Relaxed structures from a DFT study of CF adsorbed on bare NiAl(110)

They can include metastable forms and reference structures, such as a clean host or a free molecule. Learned potentials proposed many of the starting structures, and made any amorphous part.

A slab (Al32CFNi32), relaxed in r2SCAN+rVV10 with the first 32 atoms held:
66
Lattice="11.4299 0 0 -5.7149 8.0822 0 0 0 23" pbc="T T F"
Al 1.429 0 5
Al 4.286 0 5
Al 7.144 0 5
Al 10.001 0 5
Ni 0 2.021 5
Ni 2.857 2.021 5
Ni 5.715 2.021 5
Ni 8.572 2.021 5
Al -1.429 4.041 5
Al 1.429 4.041 5
Al 4.286 4.041 5
Al 7.144 4.041 5
Ni -2.857 6.062 5
Ni 0 6.062 5
Ni 2.857 6.062 5
Ni 5.715 6.062 5
Ni 0 0 7.021
Ni 2.857 0 7.021
Ni 5.715 0 7.021
Ni 8.572 0 7.021
Al -1.429 2.021 7.021
Al 1.429 2.021 7.021
Al 4.286 2.021 7.021
Al 7.144 2.021 7.021
Ni -2.857 4.041 7.021
Ni 0 4.041 7.021
Ni 2.857 4.041 7.021
Ni 5.715 4.041 7.021
Al -4.286 6.062 7.021
Al -1.429 6.062 7.021
Al 1.429 6.062 7.021
Al 4.286 6.062 7.021
Al 1.429 0 9.039
Al 4.285 0.014 9.021
Al 7.144 0.001 9.038
Ni -0.006 2.008 9.008
Ni 2.869 2.037 9.042
Ni 5.707 2.035 9.037
Ni 8.574 2.005 9.016
Al -1.429 4.042 9.017
Al 1.413 4.041 9.028
Al 7.158 4.041 9.029
Ni 2.866 6.047 9.037
Ni 5.704 6.046 9.042
Ni -2.852 6.074 9.007
Ni -0.001 6.077 9.015
Al 4.287 8.069 9.021
Al 4.287 4.041 9.079
Ni 2.88 0.034 10.938
Ni 5.69 0.03 10.931
Ni -2.814 4.043 10.937
Ni -0.041 4.04 10.936
Ni 5.692 8.049 10.938
Ni 2.884 8.053 10.932
Al 1.372 1.979 11.15
Al 9.998 2.003 11.148
Al 4.295 2.064 11.144
Ni 2.614 4.037 11.109
Ni 5.957 4.046 11.114
Al 4.276 6.018 11.145
Al -4.23 6.104 11.149
Al -1.425 6.08 11.147
Al 7.194 1.98 11.154
Al 1.378 6.104 11.154
C 4.285 4.042 12.009
F 4.282 4.038 13.389

A slab (Al32CFNi32), relaxed in r2SCAN+rVV10 with the first 32 atoms held:
66
Lattice="11.4299 0 0 -5.7149 8.0822 0 0 0 23" pbc="T T F"
Al 1.429 0 5
Al 4.286 0 5
Al 7.144 0 5
Al 10.001 0 5
Ni 0 2.021 5
Ni 2.857 2.021 5
Ni 5.715 2.021 5
Ni 8.572 2.021 5
Al -1.429 4.041 5
Al 1.429 4.041 5
Al 4.286 4.041 5
Al 7.144 4.041 5
Ni -2.857 6.062 5
Ni 0 6.062 5
Ni 2.857 6.062 5
Ni 5.715 6.062 5
Ni 0 0 7.021
Ni 2.857 0 7.021
Ni 5.715 0 7.021
Ni 8.572 0 7.021
Al -1.429 2.021 7.021
Al 1.429 2.021 7.021
Al 4.286 2.021 7.021
Al 7.144 2.021 7.021
Ni -2.857 4.041 7.021
Ni 0 4.041 7.021
Ni 2.857 4.041 7.021
Ni 5.715 4.041 7.021
Al -4.286 6.062 7.021
Al -1.429 6.062 7.021
Al 1.429 6.062 7.021
Al 4.286 6.062 7.021
Al 4.287 0.003 9.014
Ni 0.014 2.004 9.039
Ni 2.872 2.044 8.993
Ni 5.705 2.049 8.999
Ni 8.557 2.008 9.043
Al -1.429 4.006 9.014
Al 1.426 4.045 9.023
Al 7.146 4.045 9.022
Al 4.287 4.083 9.023
Ni -2.842 6.033 9.01
Ni -0.02 6.034 9.003
Al -4.238 8.079 9.001
Al 1.381 8.08 8.999
Ni 2.854 6.083 9.074
Ni 5.719 6.082 9.085
Al 4.286 8.078 9.139
Ni 2.919 0.016 10.94
Ni 5.656 0.009 10.939
Ni -0.022 3.999 10.929
Ni 8.597 4.005 10.926
Ni 2.869 4.104 10.905
Ni 5.705 4.099 10.905
Ni 0.338 0.011 11.04
Ni 2.523 8.077 11.038
Al 1.525 2.092 11.146
Al 4.293 2.066 11.142
Al 1.327 6.011 11.145
Al 9.993 2.02 11.171
Al 7.054 2.088 11.152
Al -4.188 6.014 11.153
Al -1.432 6.042 11.154
C 10.003 0.013 11.4
Al 4.3 6.075 11.652
F 4.254 5.745 13.291

A slab (Al32CFNi32), relaxed in rev-vdW-DF2 with the first 32 atoms held:
66
Lattice="11.5225 0 0 -5.7612 8.1476 0 0 0 23.1863" pbc="T T F"
Al 1.441 0 5.04
Al 4.321 0 5.04
Al 7.202 0 5.04
Al 10.082 0 5.04
Ni 0 2.037 5.04
Ni 2.88 2.037 5.04
Ni 5.761 2.037 5.04
Ni 8.641 2.037 5.04
Al -1.441 4.074 5.04
Al 1.441 4.074 5.04
Al 4.321 4.074 5.04
Al 7.202 4.074 5.04
Ni -2.88 6.111 5.04
Ni 0 6.111 5.04
Ni 2.88 6.111 5.04
Ni 5.761 6.111 5.04
Ni 0 0 7.078
Ni 2.88 0 7.078
Ni 5.761 0 7.078
Ni 8.641 0 7.078
Al -1.441 2.037 7.078
Al 1.441 2.037 7.078
Al 4.321 2.037 7.078
Al 7.202 2.037 7.078
Ni -2.88 4.074 7.078
Ni 0 4.074 7.078
Ni 2.88 4.074 7.078
Ni 5.761 4.074 7.078
Al -4.321 6.111 7.078
Al -1.441 6.111 7.078
Al 1.441 6.111 7.078
Al 4.321 6.111 7.078
Al 1.456 -0.001 9.103
Al 4.321 0 9.092
Al 7.185 0.001 9.103
Ni -0.015 2.018 9.116
Ni 8.655 2.02 9.111
Ni 2.884 2.052 9.075
Ni 5.761 2.055 9.084
Al -1.439 4.061 9.095
Al 1.44 4.074 9.115
Al 4.32 4.087 9.095
Al 7.202 4.074 9.114
Ni -2.881 6.093 9.084
Ni -0.004 6.096 9.075
Ni 2.896 6.13 9.116
Ni 5.749 6.128 9.111
Al 10.082 0 9.154
Ni 2.925 0.002 11.029
Ni -2.853 4.041 11.024
Ni -0.024 4.036 11.032
Ni 2.905 4.112 11.032
Ni 5.733 4.107 11.024
Ni -0.044 8.146 11.029
Ni 0.256 0.005 11.201
Al 10.071 1.987 11.243
Al 4.325 2.055 11.248
Al -1.444 6.093 11.248
Al 4.332 6.161 11.243
Ni 2.625 8.142 11.2
Al 1.502 2.082 11.252
Al 7.147 2.081 11.256
Al -4.266 6.066 11.256
Al 1.378 6.066 11.252
C 10.082 0 12.094
F 10.082 0.001 13.491

A slab (Al32CFNi32), relaxed in vdW-DF2 with the first 32 atoms held:
66
Lattice="11.7522 0 0 -5.8761 8.3101 0 0 0 23.6486" pbc="T T F"
Al 1.469 0 5.141
Al 4.407 0 5.141
Al 7.346 0 5.141
Al 10.283 0 5.141
Ni 0 2.078 5.141
Ni 2.938 2.078 5.141
Ni 5.876 2.078 5.141
Ni 8.814 2.078 5.141
Al -1.469 4.155 5.141
Al 1.469 4.155 5.141
Al 4.407 4.155 5.141
Al 7.346 4.155 5.141
Ni -2.938 6.233 5.141
Ni 0 6.233 5.141
Ni 2.938 6.233 5.141
Ni 5.876 6.233 5.141
Ni 0 0 7.219
Ni 2.938 0 7.219
Ni 5.876 0 7.219
Ni 8.814 0 7.219
Al -1.469 2.078 7.219
Al 1.469 2.078 7.219
Al 4.407 2.078 7.219
Al 7.346 2.078 7.219
Ni -2.938 4.155 7.219
Ni 0 4.155 7.219
Ni 2.938 4.155 7.219
Ni 5.876 4.155 7.219
Al -4.407 6.233 7.219
Al -1.469 6.233 7.219
Al 1.469 6.233 7.219
Al 4.407 6.233 7.219
Ni 2.938 2.098 9.241
Ni 0 6.212 9.241
Al 4.407 0 9.276
Al 7.325 0.001 9.296
Al 10.283 0 9.318
Ni -0.022 2.054 9.296
Ni 5.879 2.102 9.253
Ni 8.834 2.057 9.289
Al -1.468 4.143 9.286
Al 1.469 4.155 9.31
Al 4.406 4.168 9.286
Al 7.345 4.155 9.309
Ni -2.941 6.209 9.253
Ni 2.96 6.256 9.296
Ni 5.856 6.254 9.289
Al -4.387 8.309 9.296
Ni 3.002 0.003 11.265
Ni -0.029 4.098 11.275
Ni 8.847 4.106 11.265
Ni 2.967 4.212 11.275
Ni 5.843 4.205 11.265
Ni -0.064 8.307 11.265
Ni 0.317 0.008 11.453
Al 10.267 1.998 11.485
Al 1.555 2.131 11.493
Al 4.412 2.105 11.484
Al 7.269 2.128 11.494
Al -4.331 6.182 11.494
Al -1.474 6.205 11.484
Al 1.383 6.179 11.493
Al 4.423 6.312 11.485
Ni 2.621 8.302 11.453
C 10.283 0 12.293
F 10.283 0.001 13.74

A slab (Al32CFNi32), relaxed in RPBE with the first 32 atoms held:
66
Lattice="11.6665 0 0 -5.8332 8.2494 0 0 0 23.4761" pbc="T T F"
Al 1.459 0 5.104
Al 4.375 0 5.104
Al 7.292 0 5.104
Al 10.208 0 5.104
Ni 0 2.063 5.104
Ni 2.916 2.063 5.104
Ni 5.833 2.063 5.104
Ni 8.749 2.063 5.104
Al -1.459 4.125 5.104
Al 1.459 4.125 5.104
Al 4.375 4.125 5.104
Al 7.292 4.125 5.104
Ni -2.916 6.188 5.104
Ni 0 6.188 5.104
Ni 2.916 6.188 5.104
Ni 5.833 6.188 5.104
Ni 0 0 7.166
Ni 2.916 0 7.166
Ni 5.833 0 7.166
Ni 8.749 0 7.166
Al -1.459 2.063 7.166
Al 1.459 2.063 7.166
Al 4.375 2.063 7.166
Al 7.292 2.063 7.166
Ni -2.916 4.125 7.166
Ni 0 4.125 7.166
Ni 2.916 4.125 7.166
Ni 5.833 4.125 7.166
Al -4.375 6.188 7.166
Al -1.459 6.188 7.166
Al 1.459 6.188 7.166
Al 4.375 6.188 7.166
Al 1.474 0 9.226
Al 4.375 0 9.21
Al 7.276 0.001 9.225
Ni -0.015 2.044 9.228
Ni 8.763 2.046 9.221
Ni 2.92 2.077 9.183
Ni 5.833 2.08 9.191
Al -1.457 4.112 9.214
Al 1.458 4.125 9.235
Al 4.374 4.138 9.214
Al 7.292 4.125 9.233
Ni -2.917 6.17 9.191
Ni -0.004 6.173 9.183
Ni 2.932 6.206 9.228
Ni 5.82 6.204 9.221
Al 10.208 0 9.265
Ni 2.963 0.002 11.179
Ni -2.887 4.088 11.175
Ni -0.027 4.083 11.183
Ni 2.943 4.167 11.183
Ni 5.804 4.162 11.175
Ni -0.046 8.247 11.179
Ni 0.251 0.006 11.364
Al 10.197 1.998 11.37
Al 1.523 2.106 11.367
Al 4.379 2.082 11.367
Al 7.234 2.104 11.371
Al -4.317 6.146 11.371
Al 1.393 6.144 11.367
Al -1.462 6.168 11.367
Al 4.386 6.252 11.37
Ni 2.666 8.243 11.364
C 10.208 0 12.264
F 10.208 0.001 13.667

A slab (Al32CFNi32), relaxed in rev-vdW-DF2 with the first 32 atoms held:
66
Lattice="11.5225 0 0 -5.7612 8.1476 0 0 0 23.1863" pbc="T T F"
Al 1.441 0 5.04
Al 4.321 0 5.04
Al 7.202 0 5.04
Al 10.082 0 5.04
Ni 0 2.037 5.04
Ni 2.88 2.037 5.04
Ni 5.761 2.037 5.04
Ni 8.641 2.037 5.04
Al -1.441 4.074 5.04
Al 1.441 4.074 5.04
Al 4.321 4.074 5.04
Al 7.202 4.074 5.04
Ni -2.88 6.111 5.04
Ni 0 6.111 5.04
Ni 2.88 6.111 5.04
Ni 5.761 6.111 5.04
Ni 0 0 7.078
Ni 2.88 0 7.078
Ni 5.761 0 7.078
Ni 8.641 0 7.078
Al -1.441 2.037 7.078
Al 1.441 2.037 7.078
Al 4.321 2.037 7.078
Al 7.202 2.037 7.078
Ni -2.88 4.074 7.078
Ni 0 4.074 7.078
Ni 2.88 4.074 7.078
Ni 5.761 4.074 7.078
Al -4.321 6.111 7.078
Al -1.441 6.111 7.078
Al 1.441 6.111 7.078
Al 4.321 6.111 7.078
Al 7.203 0.002 9.092
Al 10.031 0 9.075
Ni -0.008 2.021 9.112
Ni 2.886 2.016 9.107
Ni 5.776 2.065 9.062
Ni 8.631 2.07 9.07
Al 1.441 4.038 9.089
Al -1.437 4.074 9.103
Al 4.317 4.073 9.103
Al 7.202 4.123 9.094
Ni -2.865 6.131 9.135
Ni 0.016 6.078 9.081
Ni 2.861 6.079 9.073
Ni 5.745 6.131 9.123
Al -1.389 8.146 9.076
Al -4.321 8.13 9.224
Ni 5.826 0.011 11.036
Ni 8.581 0.003 11.036
Ni 0.031 4.027 11.021
Ni 2.853 4.019 11.025
Ni -2.911 4.139 11
Ni 5.792 4.143 11.001
Ni 3.233 0.001 11.135
Ni 5.411 8.131 11.134
Al 4.421 2.109 11.247
Al 7.208 2.079 11.249
Al 4.223 6.045 11.248
Al 1.431 2.015 11.278
Al 9.99 2.104 11.25
Al -1.347 6.05 11.253
Al 1.437 6.086 11.258
C -4.319 8.134 11.464
Al -4.305 6.115 11.839
F 7.174 5.867 13.505

A slab (Al32CFNi32), relaxed in vdW-DF2 with the first 32 atoms held:
66
Lattice="11.7522 0 0 -5.8761 8.3101 0 0 0 23.6486" pbc="T T F"
Al 1.469 0 5.141
Al 4.407 0 5.141
Al 7.346 0 5.141
Al 10.283 0 5.141
Ni 0 2.078 5.141
Ni 2.938 2.078 5.141
Ni 5.876 2.078 5.141
Ni 8.814 2.078 5.141
Al -1.469 4.155 5.141
Al 1.469 4.155 5.141
Al 4.407 4.155 5.141
Al 7.346 4.155 5.141
Ni -2.938 6.233 5.141
Ni 0 6.233 5.141
Ni 2.938 6.233 5.141
Ni 5.876 6.233 5.141
Ni 0 0 7.219
Ni 2.938 0 7.219
Ni 5.876 0 7.219
Ni 8.814 0 7.219
Al -1.469 2.078 7.219
Al 1.469 2.078 7.219
Al 4.407 2.078 7.219
Al 7.346 2.078 7.219
Ni -2.938 4.155 7.219
Ni 0 4.155 7.219
Ni 2.938 4.155 7.219
Ni 5.876 4.155 7.219
Al -4.407 6.233 7.219
Al -1.469 6.233 7.219
Al 1.469 6.233 7.219
Al 4.407 6.233 7.219
Ni 5.891 2.116 9.235
Ni 8.802 2.122 9.246
Ni 2.919 6.197 9.243
Ni 5.838 6.253 9.247
Al 4.463 0.005 9.274
Al 7.347 0.003 9.28
Al 10.229 0.006 9.273
Ni 0.005 2.06 9.281
Ni 2.932 2.055 9.277
Al 1.47 4.12 9.283
Al -1.467 4.154 9.311
Al 4.405 4.152 9.313
Al 7.345 4.22 9.289
Ni 0.017 6.197 9.254
Ni -2.899 6.256 9.254
Al -4.408 8.276 9.431
Ni 5.959 0.015 11.276
Ni 8.736 0.005 11.277
Ni 0.041 4.087 11.27
Ni 2.9 4.078 11.276
Ni -2.999 4.257 11.262
Ni 5.938 4.264 11.263
Ni 3.323 0.001 11.389
Ni 5.496 8.287 11.388
Al 1.455 2.005 11.533
Al 7.352 2.13 11.494
Al 4.527 2.16 11.484
Al 10.175 2.151 11.481
Al -1.367 6.166 11.485
Al 1.464 6.202 11.503
Al 4.296 6.159 11.482
C -4.404 8.253 11.691
Al -4.369 6.262 12.264
F 7.339 6.107 13.949

A slab (Al32CFNi32), relaxed in RPBE with the first 32 atoms held:
66
Lattice="11.6665 0 0 -5.8332 8.2494 0 0 0 23.4761" pbc="T T F"
Al 1.459 0 5.104
Al 4.375 0 5.104
Al 7.292 0 5.104
Al 10.208 0 5.104
Ni 0 2.063 5.104
Ni 2.916 2.063 5.104
Ni 5.833 2.063 5.104
Ni 8.749 2.063 5.104
Al -1.459 4.125 5.104
Al 1.459 4.125 5.104
Al 4.375 4.125 5.104
Al 7.292 4.125 5.104
Ni -2.916 6.188 5.104
Ni 0 6.188 5.104
Ni 2.916 6.188 5.104
Ni 5.833 6.188 5.104
Ni 0 0 7.166
Ni 2.916 0 7.166
Ni 5.833 0 7.166
Ni 8.749 0 7.166
Al -1.459 2.063 7.166
Al 1.459 2.063 7.166
Al 4.375 2.063 7.166
Al 7.292 2.063 7.166
Ni -2.916 4.125 7.166
Ni 0 4.125 7.166
Ni 2.916 4.125 7.166
Ni 5.833 4.125 7.166
Al -4.375 6.188 7.166
Al -1.459 6.188 7.166
Al 1.459 6.188 7.166
Al 4.375 6.188 7.166
Al 7.293 0.002 9.21
Ni -0.008 2.048 9.221
Ni 2.923 2.043 9.218
Ni 5.846 2.089 9.169
Ni 8.74 2.094 9.176
Al -1.455 4.127 9.219
Al 1.459 4.091 9.207
Al 4.372 4.126 9.22
Al 7.292 4.168 9.211
Ni 0.015 6.155 9.187
Ni 2.898 6.156 9.18
Ni 5.825 6.207 9.244
Al -1.407 8.246 9.194
Al 4.324 8.248 9.194
Ni -2.909 6.207 9.256
Al -4.375 8.236 9.344
Ni -2.942 4.19 11.147
Ni 5.86 4.195 11.149
Ni 5.897 0.013 11.184
Ni 8.689 0.005 11.185
Ni 0.03 4.077 11.169
Ni 2.889 4.071 11.174
Ni 3.261 0.005 11.283
Ni 5.492 8.237 11.282
Al 1.449 2.038 11.394
Al 4.478 2.133 11.362
Al 7.297 2.105 11.362
Al 10.113 2.128 11.365
Al -1.359 6.133 11.369
Al 4.272 6.129 11.364
Al 1.455 6.163 11.375
C 1.46 0.001 11.623
Al -4.356 6.214 11.967
F 7.276 5.936 13.644
